Relaxed structures: Fm-3m K2Se(110) on P-4m2 Ga2AsP(112) [zincblende (110)]

1 cell of K2Se(110) on 1 of Ga2AsP(112), with [1-10] along [1-10]; the film is strained by +2.7% and +2.5% in the plane and −1.9% along its normal. The learned potential PET-MAD placed the film on the substrate, for up to three pairs of terminations. DFT then relaxed up to 6 Å on each side of the interface, with the rest of the substrate held and the rest of the film rigid, and the same atoms of each slab alone.

The interface (12 As, 24 Ga, 14 K, 12 P and 7 Se atoms), relaxed in r2SCAN+rVV10:
69
Lattice="5.5327 0 0 0 7.8446 0 0 0 53.76" pbc="T T F"
As 2.957 5.832 6.925
P 2.917 1.844 7.046
Ga 1.821 3.817 7.601
Ga 1.735 7.78 7.637
Ga 4.163 1.84 9.066
Ga 4.126 5.849 9.102
As 5.525 3.853 9.156
P 5.53 7.756 9.195
As 2.796 1.891 11.11
P 2.787 5.8 11.102
Ga 1.411 7.736 11.116
Ga 1.387 3.877 11.161
Ga 4.15 5.769 13.046
Ga 4.15 1.915 13.115
P 0 3.842 13.081
As 0 7.764 13.081
P 2.766 1.891 15.042
Ga 1.383 3.817 15.008
As 2.766 5.813 15.042
Ga 1.383 7.809 15.076
Ga 4.15 1.866 16.969
As 0 3.862 17.003
Ga 4.15 5.858 17.038
P 0 7.784 17.003
Ga 1.383 7.76 18.93
As 2.766 1.911 18.964
Ga 1.383 3.907 18.999
P 2.766 5.833 18.964
P 0 3.882 20.925
Ga 4.15 5.809 20.891
As 0 7.804 20.925
Ga 4.15 1.956 20.96
Ga 1.383 0.004 22.921
P 2.766 1.931 22.886
Ga 1.383 3.858 22.852
As 2.766 5.853 22.886
As 0.01 3.871 24.833
Ga 4.185 5.887 24.834
Ga 4.126 1.895 24.851
P 0.009 7.829 24.852
P 2.719 5.859 26.723
Ga 1.389 3.887 26.831
Ga 1.355 7.816 26.82
As 2.798 1.918 26.909
Ga 4.505 5.816 28.182
P 0.112 3.934 28.797
Ga 4.296 2.001 28.872
As 0.114 7.756 28.933
K 2.095 5.436 30.654
Se 3.482 2.375 31.174
K 0.784 1.176 31.705
K 4.079 4.39 33.619
Se 1.202 6.355 33.707
K 3.881 0.286 33.798
K 1.251 0.485 36.304
Se 4.016 2.423 36.305
K 1.25 4.36 36.303
K 4.016 0.438 38.952
K 4.018 4.408 38.953
Se 1.25 6.345 38.953
K 1.251 0.485 41.601
Se 4.016 2.423 41.602
K 1.25 4.36 41.6
K 4.012 0.419 44.187
K 4.014 4.429 44.19
Se 1.242 6.347 44.322
Se 4.007 2.424 46.691
K 1.246 0.657 46.832
K 1.244 4.198 46.835

The strained slab of Fm-3m K2Se(110) alone (14 K and 7 Se atoms), relaxed in r2SCAN+rVV10:
21
Lattice="5.5327 0 0 0 7.8446 0 0 0 28.8" pbc="T T F"
K 1.246 0.658 6.523
K 1.244 4.196 6.52
Se 4.009 2.425 6.659
Se 1.246 6.348 9.039
K 4.014 0.415 9.161
K 4.015 4.434 9.16
K 1.251 0.485 11.749
Se 4.016 2.423 11.749
K 1.25 4.36 11.748
K 4.016 0.438 14.397
K 4.018 4.408 14.397
Se 1.25 6.345 14.398
K 1.251 0.485 17.046
Se 4.016 2.423 17.046
K 1.25 4.36 17.045
K 4.012 0.419 19.632
K 4.014 4.429 19.635
Se 1.242 6.347 19.766
Se 4.007 2.424 22.136
K 1.246 0.657 22.277
K 1.244 4.198 22.28
